Relaxed structures: F-43m ZnS(100) on I4/mmm SrO2(001)

4 cells of ZnS(100) on 5 of SrO2(001), with [01-1] along [120]; the film is strained by +4.0% and +4.0% in the plane and −5.0% along its normal. The learned potential PET-MAD placed the film on the substrate, for up to three pairs of terminations. DFT then relaxed up to 6 Å on each side of the interface, with the rest of the substrate held and the rest of the film rigid, and the same atoms of each slab alone.

The strained slab of F-43m ZnS(100) alone (28 S and 28 Zn atoms), relaxed in r2SCAN+rVV10:
56
Lattice="3.5317 7.0633 0 -7.0633 3.5317 0 0 0 28.8" pbc="T T F"
Zn -6.175 4.423 6.548
Zn -0.876 6.192 6.548
S -1.008 1.845 6.698
S -4.272 3.476 6.694
S 1.025 5.241 6.694
S -2.775 7.141 6.698
Zn 0.012 3.541 8.009
Zn -3.521 5.306 8.008
Zn 1.776 7.072 8.007
Zn -1.754 8.838 8.008
S -1.749 4.435 9.308
S -5.292 6.178 9.308
S 0.005 7.945 9.307
S -3.516 9.732 9.307
Zn -2.637 2.656 10.569
Zn -6.168 4.422 10.591
Zn -0.87 6.188 10.591
Zn -4.402 7.954 10.569
S -0.872 1.772 11.854
S -4.404 3.538 11.854
S 0.894 5.304 11.854
S -2.638 7.069 11.854
Zn 0.011 3.538 13.129
Zn -3.521 5.303 13.129
Zn 1.777 7.069 13.129
Zn -1.755 8.835 13.129
S -1.755 4.421 14.404
S -5.286 6.186 14.404
S 0.011 7.952 14.404
S -3.521 9.718 14.404
Zn -2.638 2.655 15.679
Zn -6.169 4.421 15.679
Zn -0.872 6.186 15.679
Zn -4.404 7.952 15.679
S -0.872 1.772 16.954
S -4.404 3.538 16.954
S 0.894 5.304 16.954
S -2.638 7.069 16.954
Zn 0.011 3.538 18.229
Zn -3.521 5.304 18.206
Zn 1.777 7.07 18.206
Zn -1.755 8.835 18.229
S -1.768 4.426 19.5
S -5.276 6.179 19.5
S 0.022 7.945 19.5
S -3.534 9.724 19.5
Zn -2.642 2.655 20.791
Zn -6.173 4.421 20.792
Zn -0.875 6.187 20.792
Zn -4.408 7.952 20.791
S -0.808 1.908 22.108
S -4.473 3.407 22.108
S 0.825 5.173 22.108
S -2.574 7.206 22.108
Zn -3.522 5.307 22.252
Zn 1.776 7.073 22.252

The interface (60 O, 28 S, 30 Sr and 28 Zn atoms), relaxed in r2SCAN+rVV10:
146
Lattice="3.5317 7.0633 0 -7.0633 3.5317 0 0 0 53.76" pbc="T T F"
O -3.536 3.525 7.445
O -0.004 3.525 7.445
O -3.536 7.056 7.445
O -0.004 7.056 7.445
O 3.528 7.056 7.445
Sr -1.77 1.759 8.244
Sr -5.301 5.291 8.244
Sr -1.77 5.291 8.244
Sr 1.762 5.291 8.244
Sr -1.77 8.822 8.244
O -3.535 3.525 8.954
O -0.003 3.525 8.954
O -3.535 7.057 8.954
O -0.003 7.057 8.954
O 3.528 7.057 8.954
O -1.775 1.771 10.797
O -5.307 5.303 10.797
O -1.775 5.303 10.797
O 1.756 5.303 10.797
O -1.775 8.835 10.797
Sr -3.536 3.532 11.548
Sr -0.005 3.532 11.548
Sr -3.536 7.064 11.548
Sr -0.005 7.064 11.548
Sr 3.527 7.064 11.548
O -1.766 1.766 12.289
O -5.298 5.298 12.289
O -1.766 5.298 12.289
O 1.766 5.298 12.289
O -1.766 8.829 12.289
O 0 0 14.111
O -3.532 3.532 14.111
O 0 3.532 14.111
O -3.532 7.063 14.111
O 0 7.063 14.111
Sr -1.766 1.766 14.86
Sr -5.298 5.298 14.86
Sr -1.766 5.298 14.86
Sr 1.766 5.298 14.86
Sr -1.766 8.829 14.86
O 0 0 15.609
O -3.532 3.532 15.609
O 0 3.532 15.609
O -3.532 7.063 15.609
O 0 7.063 15.609
O -1.766 1.766 17.431
O -5.298 5.298 17.431
O -1.766 5.298 17.431
O 1.766 5.298 17.431
O -1.766 8.829 17.431
Sr 0 0 18.18
Sr -3.532 3.532 18.18
Sr 0 3.532 18.18
Sr -3.532 7.063 18.18
Sr 0 7.063 18.18
O -1.766 1.766 18.929
O -5.298 5.298 18.929
O -1.766 5.298 18.929
O 1.766 5.298 18.929
O -1.766 8.829 18.929
O 0 0 20.751
O -3.532 3.532 20.751
O 0 3.532 20.751
O -3.532 7.063 20.751
O 0 7.063 20.751
Sr -1.768 1.77 21.491
Sr -5.292 5.301 21.5
Sr -1.772 5.296 21.501
Sr 1.768 5.296 21.49
Sr -1.766 8.83 21.497
O -7.047 3.538 22.233
O -3.537 3.537 22.241
O 0 3.534 22.236
O -3.525 7.06 22.24
O -0.015 7.062 22.233
O -1.757 1.761 24.023
O 1.761 5.314 24.016
O -5.289 5.301 24.104
O -1.777 5.301 24.108
O -1.77 8.83 24.086
Sr -7.062 3.532 24.725
Sr -0.002 7.072 24.729
Sr -3.532 3.531 24.828
Sr -0.001 3.537 24.756
Sr -3.536 7.07 24.826
O -1.75 1.756 25.52
O 1.748 5.32 25.513
O -5.311 5.304 25.607
O -1.754 5.299 25.613
O -1.768 8.832 25.589
S -2.759 2.643 28.047
S -4.559 7.884 28.049
Zn -2.127 3.973 29.64
Zn -5.219 6.573 29.645
Zn 0.064 8.39 29.62
Zn -3.905 9.229 29.622
S -0.141 3.51 30.813
S -3.672 5.272 30.83
S 1.617 7.043 30.787
S -1.914 8.81 30.806
Zn -1.003 1.725 32.088
Zn -4.585 3.516 32.106
Zn 0.716 5.295 32.09
Zn -2.766 7.034 32.103
S -2.79 2.622 33.362
S -6.328 4.392 33.385
S -1.024 6.159 33.386
S -4.56 7.928 33.361
Zn -1.91 4.392 34.646
Zn -5.441 6.158 34.646
Zn -0.144 7.924 34.646
Zn -3.675 9.69 34.646
S -0.144 3.51 35.921
S -3.675 5.275 35.921
S 1.622 7.041 35.921
S -1.91 8.807 35.921
Zn -1.027 1.744 37.196
Zn -4.558 3.51 37.196
Zn 0.739 5.275 37.196
Zn -2.793 7.041 37.196
S -2.793 2.627 38.471
S -6.324 4.392 38.471
S -1.027 6.158 38.471
S -4.558 7.924 38.471
Zn -1.91 4.392 39.746
Zn -5.441 6.158 39.746
Zn -0.144 7.924 39.746
Zn -3.675 9.69 39.746
S -0.145 3.508 41.034
S -3.676 5.275 41.001
S 1.621 7.041 41.001
S -1.911 8.806 41.034
Zn -1.042 1.716 42.293
Zn -4.547 3.536 42.289
Zn 0.751 5.301 42.289
Zn -2.808 7.014 42.293
S -2.796 2.628 43.578
S -6.323 4.395 43.578
S -1.026 6.161 43.578
S -4.562 7.925 43.578
Zn 1.181 2.852 44.755
Zn -1.476 4.18 44.752
Zn -0.585 8.149 44.755
Zn -3.242 9.478 44.752
S -0.156 3.502 46.334
S -1.921 8.8 46.334

The strained slab of F-43m ZnS(100) alone (28 S and 28 Zn atoms), relaxed in r2SCAN+rVV10:
56
Lattice="3.5317 7.0633 0 -7.0633 3.5317 0 0 0 32" pbc="T T F"
S -2.808 2.643 6.863
S -4.57 7.938 6.863
Zn -2.134 3.965 8.444
Zn -5.228 6.605 8.44
Zn 0.072 8.369 8.439
Zn -3.896 9.26 8.444
S -0.151 3.518 9.619
S -3.683 5.285 9.62
S 1.617 7.049 9.618
S -1.914 8.814 9.619
Zn -1.006 1.736 10.903
Zn -4.593 3.53 10.905
Zn 0.705 5.295 10.905
Zn -2.771 7.034 10.905
S -2.799 2.633 12.162
S -6.331 4.399 12.195
S -1.032 6.165 12.195
S -4.565 7.931 12.163
Zn -1.915 4.398 13.45
Zn -5.447 6.164 13.45
Zn -0.149 7.93 13.45
Zn -3.681 9.695 13.45
S -0.15 3.515 14.725
S -3.681 5.281 14.725
S 1.616 7.047 14.725
S -1.915 8.813 14.725
Zn -1.032 1.749 16
Zn -4.564 3.515 16
Zn 0.734 5.281 16
Zn -2.798 7.047 16
S -2.798 2.632 17.275
S -6.33 4.398 17.275
S -1.032 6.164 17.275
S -4.564 7.93 17.275
Zn -1.915 4.398 18.55
Zn -5.447 6.164 18.55
Zn -0.149 7.93 18.55
Zn -3.681 9.695 18.55
S -0.15 3.514 19.838
S -3.682 5.281 19.805
S 1.616 7.047 19.805
S -1.916 8.811 19.838
Zn -1.048 1.722 21.096
Zn -4.553 3.541 21.093
Zn 0.745 5.307 21.093
Zn -2.813 7.019 21.096
S -2.802 2.633 22.382
S -6.329 4.4 22.382
S -1.031 6.166 22.382
S -4.568 7.931 22.382
Zn 1.175 2.857 23.559
Zn -1.482 4.186 23.556
Zn -0.591 8.154 23.559
Zn -3.248 9.483 23.556
S -0.161 3.508 25.137
S -1.927 8.805 25.137
